Relaxed surfaces of Ta5C4 (I4/m)

Miller indices refer to the conventional cell with roughly a = 7.0 Å, c = 4.4 Å. A slab's termination, or an adsorbate's site, needn't be the most stable one. Unless it was free, the lattice is the bulk crystal's, which may come from another functional.

A (001) slab with F added as an adsorbate (16 C, 1 F and 20 Ta atoms), relaxed in r2SCAN with the first 18 atoms held:
37
Lattice="6.9689 0 0 0 6.9689 0 0 0 21.6247" pbc="T T F"
C 4.858 0.731 6.101
C 0.731 2.111 6.101
C 6.238 4.858 6.101
C 2.111 6.238 6.101
Ta 0 0 6.273
Ta 2.71 1.292 6.337
Ta 5.677 2.71 6.337
Ta 1.292 4.259 6.337
Ta 4.259 5.677 6.337
C 2.813 1.379 8.432
C 5.59 2.813 8.432
C 1.379 4.156 8.432
C 4.156 5.59 8.432
Ta 4.88 0.711 8.49
Ta 0.711 2.089 8.49
Ta 3.484 3.484 8.453
Ta 6.258 4.88 8.49
Ta 2.089 6.258 8.49
Ta 2.755 1.364 10.637
Ta 5.605 2.755 10.637
Ta 1.364 4.214 10.637
Ta 4.214 5.605 10.637
Ta 0 0 10.656
C 4.862 0.683 10.685
C 0.683 2.107 10.685
C 6.286 4.862 10.685
C 2.107 6.286 10.685
Ta 4.771 0.78 12.777
Ta 0.78 2.198 12.778
Ta 6.189 4.771 12.777
Ta 2.198 6.189 12.777
C 2.75 1.366 13.015
C 5.603 2.75 13.015
C 1.366 4.219 13.015
C 4.219 5.603 13.015
Ta 3.484 3.484 13.245
F 3.484 3.484 15.122

A (001) slab with F added as an adsorbate (16 C, 1 F and 20 Ta atoms), relaxed in r2SCAN with the first 18 atoms held:
37
Lattice="6.9689 0 0 0 6.9689 0 0 0 21.6247" pbc="T T F"
C 4.858 0.731 6.101
C 0.731 2.111 6.101
C 6.238 4.858 6.101
C 2.111 6.238 6.101
Ta 0 0 6.273
Ta 2.71 1.292 6.337
Ta 5.677 2.71 6.337
Ta 1.292 4.259 6.337
Ta 4.259 5.677 6.337
C 2.813 1.379 8.432
C 5.59 2.813 8.432
C 1.379 4.156 8.432
C 4.156 5.59 8.432
Ta 4.88 0.711 8.49
Ta 0.711 2.089 8.49
Ta 3.484 3.484 8.453
Ta 6.258 4.88 8.49
Ta 2.089 6.258 8.49
Ta 2.771 1.391 10.634
Ta 5.572 2.786 10.642
Ta 1.355 4.204 10.635
Ta 4.212 5.554 10.643
C 4.863 0.666 10.692
C 0.664 2.102 10.684
C 6.285 4.866 10.724
C 2.107 6.289 10.685
Ta 6.955 6.944 10.709
Ta 4.753 0.787 12.781
Ta 0.774 2.195 12.771
Ta 3.49 3.479 12.834
Ta 2.197 6.19 12.765
C 2.742 1.373 13.023
C 5.595 2.748 13.046
C 1.408 4.193 12.964
Ta 6.193 4.787 13.024
C 4.181 5.599 12.993
F 6.407 5.213 14.872

A (001) slab (16 C and 20 Ta atoms), relaxed in r2SCAN with the first 18 atoms held:
36
Lattice="6.9689 0 0 0 6.9689 0 0 0 21.6247" pbc="T T F"
C 4.858 0.731 6.101
C 0.731 2.111 6.101
C 6.238 4.858 6.101
C 2.111 6.238 6.101
Ta 0 0 6.273
Ta 2.71 1.292 6.337
Ta 5.677 2.71 6.337
Ta 1.292 4.259 6.337
Ta 4.259 5.677 6.337
C 2.813 1.379 8.432
C 5.59 2.813 8.432
C 1.379 4.156 8.432
C 4.156 5.59 8.432
Ta 4.88 0.711 8.49
Ta 0.711 2.089 8.49
Ta 3.484 3.484 8.453
Ta 6.258 4.88 8.49
Ta 2.089 6.258 8.49
Ta 2.771 1.395 10.637
Ta 5.574 2.771 10.637
Ta 1.395 4.198 10.637
Ta 4.198 5.574 10.637
Ta 0 0 10.663
C 4.862 0.671 10.693
C 0.671 2.107 10.693
C 6.298 4.862 10.693
C 2.107 6.298 10.693
Ta 4.776 0.774 12.789
Ta 0.775 2.193 12.789
Ta 6.195 4.776 12.789
Ta 2.193 6.194 12.789
Ta 3.484 3.484 12.865
C 2.756 1.374 13.025
C 5.594 2.756 13.025
C 1.375 4.213 13.025
C 4.213 5.594 13.025
